Relaxed structures from a DFT study of these cases:
- an O vacancy with added 2 F near the interface of HfO2/SiO2 on Si0.75Ge0.25(001) strained to Si
- an O vacancy near the interface of HfO2/SiO2 on Si0.75Ge0.25(001) strained to Si

They can include metastable forms and reference structures, such as a clean host or a free molecule. Learned potentials proposed many of the starting structures, and made any amorphous part.

A periodic cell (F2Ge22H4Hf33O129Si100), relaxed in HSE06:
290
Lattice="10.8885 0 0 0 10.8885 0 1.0626 -0.3853 38.1647" pbc="T T T"
O 2.83 2.76 0.105
Si 4.035 3.854 0.238
O 8.298 8.137 0.152
Si 9.466 9.266 0.213
Si 1.585 1.742 0.34
Si 1.986 7.062 0.298
Si 4.05 9.393 0.288
Si 7.192 6.983 0.411
Si 7.485 1.799 0.503
Si 9.117 3.564 0.504
Si 0.23 8.134 1.508
Si 8.499 0.047 1.641
Ge 2.81 0.054 1.557
Si 5.66 2.769 1.622
Si 3.054 5.506 1.638
Ge 5.567 8.178 1.633
Ge 8.283 5.387 1.745
Ge 10.936 2.749 1.769
Si 4.277 1.373 2.946
Ge 1.537 4.214 2.993
Si 9.793 6.787 2.963
Si 1.498 9.518 2.978
Ge 6.998 9.614 2.969
Si 6.893 4.088 3.143
Si 4.315 6.802 3.114
Si 9.746 1.289 3.179
Ge 8.382 8.158 4.34
Si 5.592 0.038 4.374
Ge 2.909 2.737 4.351
Si 8.325 2.71 4.426
Si 0.18 5.504 4.433
Si 2.891 8.196 4.37
Si 5.626 5.469 4.517
Si 0.236 10.84 4.473
Si 6.953 1.364 5.749
Si 1.567 1.37 5.796
Si 4.231 4.102 5.782
Si 9.712 4.094 5.775
Si 7.02 6.83 5.815
Si 1.541 6.852 5.75
Si 4.262 9.547 5.765
Si 9.713 9.518 5.77
Ge 8.329 0 7.134
Ge 5.584 2.711 7.136
Si 2.942 0.045 7.155
Si 11.074 2.73 7.15
Ge 2.875 5.477 7.155
Si 8.386 5.473 7.159
Ge 11.04 8.146 7.161
Si 5.637 8.193 7.153
Si 9.715 1.368 8.515
Si 1.512 4.101 8.544
Ge 6.974 4.117 8.522
Si 4.293 6.819 8.523
Ge 1.535 9.577 8.524
Si 4.266 1.365 8.582
Si 9.692 6.799 8.59
Si 6.979 9.531 8.557
Si 5.661 0.021 9.929
Si 11.003 0 9.905
Ge 8.337 2.701 9.929
Si 2.916 2.785 9.892
Si 11.062 5.45 9.936
Si 5.599 5.461 9.917
Ge 2.936 8.184 9.918
Si 8.334 8.184 9.938
Si 1.519 1.392 11.126
Si 4.279 4.112 11.335
Si 9.671 4.115 11.273
Si 1.533 6.826 11.285
Si 6.944 6.819 11.258
Si 4.325 9.56 11.275
Si 6.989 1.335 11.373
Si 9.664 9.546 11.353
Ge 2.909 0.092 12.513
Ge 11.023 2.661 12.535
Si 5.634 2.713 12.72
Si 2.935 5.547 12.652
Ge 8.276 5.464 12.673
Ge 5.619 8.155 12.713
Si 11.077 8.175 12.662
Si 8.301 -0.024 12.802
Ge 1.537 4.101 13.845
Si 1.595 9.595 13.904
Si 4.268 1.329 14.043
Si 9.707 6.82 14.024
Si 9.763 1.316 14.062
Si 6.95 4.061 14.135
Si 4.165 6.902 14.164
Ge 6.931 9.481 14.294
Si 2.656 2.556 15.178
Si 10.88 5.21 15.203
Si 0.546 0.216 15.342
Si 8.693 2.953 15.305
Si 5.717 5.662 15.397
Si 3.222 8.767 15.356
F 9.655 9.522 15.393
Si 5.007 10.414 15.378
Si 8.632 8.263 15.534
O 1.558 1.462 15.629
O 9.776 4.106 15.765
F 6.936 6.685 15.77
H 0.745 5.825 16.314
O 3.08 3.31 16.554
O 8.175 2.184 16.651
H 5.28 -0.052 16.781
O 2.484 8.644 16.847
O 5.115 5.386 16.879
O 0.504 10.472 16.86
O 8.79 7.93 17.14
Si 1.329 9.394 17.733
O 6.5 3.543 18.039
Si 2.607 3.328 18.098
Si 7.882 2.708 18.151
O 1.094 3.942 18.235
O 10.101 5.901 18.191
Si 5.321 4.615 18.281
O 11.172 8.297 18.305
Si 9.781 7.478 18.353
O 9.248 3.464 18.628
O 2.678 1.832 18.684
O 3.846 4.145 18.788
Si 10.536 4.465 18.813
O 2.042 10.165 18.97
O 7.477 1.503 19.123
O 5.937 5.546 19.453
Si 2.109 0.724 19.701
O 9.028 7.728 19.794
O 0.605 1.236 20.063
O 6.687 10.074 20.135
Si 7.553 0.545 20.409
O 10.742 4.679 20.388
O 9.148 0.257 20.592
O 2.988 0.621 21.044
Si 6.386 5.179 20.968
Si 10.413 1.018 21.215
O 7.829 4.527 21.244
Si 9.21 7.974 21.387
Hf 6.012 8.797 21.457
O 5.284 4.157 21.61
O 6.383 6.654 21.66
O 7.096 1.2 21.803
O 3.263 5.764 21.835
O 10.368 8.935 21.774
Hf 9.719 4.449 21.992
O 4.168 8.233 22.05
O 10.048 2.399 22.059
O 9.328 6.562 22.233
O 7.863 8.547 22.201
O 1.572 7.707 22.31
O 2.856 3.158 22.355
Si 3.895 4.375 22.369
O 11.052 0.267 22.502
Si 3.031 7.193 22.536
O 5.435 10.256 22.741
Hf 3.152 1.044 22.96
O 11.281 4.801 23.315
Hf 0.711 9.232 23.291
O 2.606 9.961 23.445
Hf 7.585 6.63 23.487
Hf 6.593 0.847 23.691
O 4.909 1.943 23.743
O 1.587 1.82 23.888
O 3.847 4.61 24.021
O 6.477 5.009 23.992
Hf 10.444 1.54 24.113
O 8.86 4.861 24.11
O 8.414 1.986 24.167
O 3.358 7.215 24.209
O 5.89 7.606 24.21
Hf 1.85 3.83 24.342
Hf 4.456 9.192 24.285
O 11.469 7.826 24.821
Hf 10.43 6.03 24.892
O 8.733 7.435 24.945
O 10.645 10.608 24.898
O 6.226 10.155 25.059
O 3.719 0.338 25.227
Hf 7.506 3.607 25.181
Hf 5.051 5.921 25.158
O 11.009 3.063 25.424
O 1.381 5.484 25.62
O 6.586 1.675 25.697
Hf 4.548 2.19 25.878
O 2.722 3.003 26.055
O 5.593 4.008 26.099
Hf 2.163 7.316 26.172
O 3.715 8.776 26.185
O 6.704 6.266 26.496
O 3.76 6.027 26.672
O 8.614 9.761 26.685
O 9.792 5.992 26.768
Hf 6.832 -0.249 26.921
Hf 8.307 7.575 26.946
O 1.462 0.769 27.018
O 1.287 9.117 27.034
Hf 10.533 10.423 26.951
O 7.992 3.751 27.077
Hf 3.026 10.469 27.071
O 9.934 1.451 27.207
Hf 0.941 2.706 27.322
O 4.699 0.891 27.511
O 6.509 8.819 27.726
Hf 6.516 4.913 28.063
O 1.947 6.897 28.229
O 9.981 7.928 28.183
O 7.267 1.133 28.349
O 10.392 3.908 28.364
Hf 8.878 2.493 28.544
O 2.246 3.778 28.481
O 4.913 3.672 28.629
Hf 3.382 5.462 28.653
O 8.031 6.168 28.709
Hf 9.962 5.852 28.908
O 5.221 6.39 29.01
O 2.777 9.713 29.033
O 10.627 10.322 29.031
Hf 0.837 8.504 29.138
Hf 5.6 1.874 29.367
O 0.924 1.861 29.52
O 7.301 3.458 29.573
Hf 5.77 8.328 29.553
O 5.408 10.479 29.814
O 3.733 1.502 30.059
O 11.07 6.93 30.273
O 9.272 1.864 30.432
Hf 2.358 2.963 30.363
O 2.896 5.098 30.536
O 7.381 8.208 30.535
Hf 10.896 0.477 30.744
Hf 3.612 10.361 30.684
O 9.545 4.641 30.915
O 0.907 9.35 31.045
O 4.414 8.476 31.057
O 5.857 2.487 31.408
Hf 7.932 3.231 31.562
O 1.949 0.838 31.761
O 1.066 3.678 31.823
Si 10.585 4.486 32.128
Si 7.717 8.398 32.1
O 3.512 3.379 32.221
O 7.074 4.913 32.244
Hf 11.164 7.856 32.303
O 9.882 0.086 32.437
O 2.4 7.206 32.421
O 9.175 7.835 32.357
O 7.47 9.942 32.482
Hf 2.519 5.179 32.616
Si 4.83 2.591 32.674
O 7.818 1.695 32.793
O 11.244 5.802 32.775
O 6.51 7.581 32.914
O 3.217 9.832 32.861
O 4.252 1.112 33.04
Si 8.415 0.236 33.086
O 4.733 5.944 33.1
Hf 4.058 7.945 33.123
Si 2.745 0.465 33.15
O 9.774 3.575 33.234
Si 6.381 5.932 33.249
O 5.425 3.303 34.013
O 11.185 8.704 34.096
O 1.918 0.774 34.463
O 2.442 5.19 34.576
O 8.265 0.053 34.708
O 7.186 5.833 34.663
Si 9.982 3.418 34.894
O 3.421 7.597 34.978
O 11.507 2.871 35.237
O 8.794 2.484 35.423
O 9.626 4.892 35.435
O 9.262 7.446 35.408
O 3.483 2.515 35.494
Si 5.106 2.774 35.538
Si 10.756 8.122 35.528
Si 1.951 1.941 35.596
Si 8.484 6.045 35.624
Si 2.443 6.438 35.599
Si 7.803 1.225 35.716
O 6.193 1.551 35.66
O 11.827 6.968 35.881
O 5.435 3.758 36.797
O 10.806 9.187 36.783
O 1.858 1.243 37.052
O 2.841 5.862 37.069
O 7.862 5.977 37.12
O 8.107 0.767 37.224
H 5.763 9.585 37.248
H 10.67 3.611 37.348
O 3.992 7.919 37.981
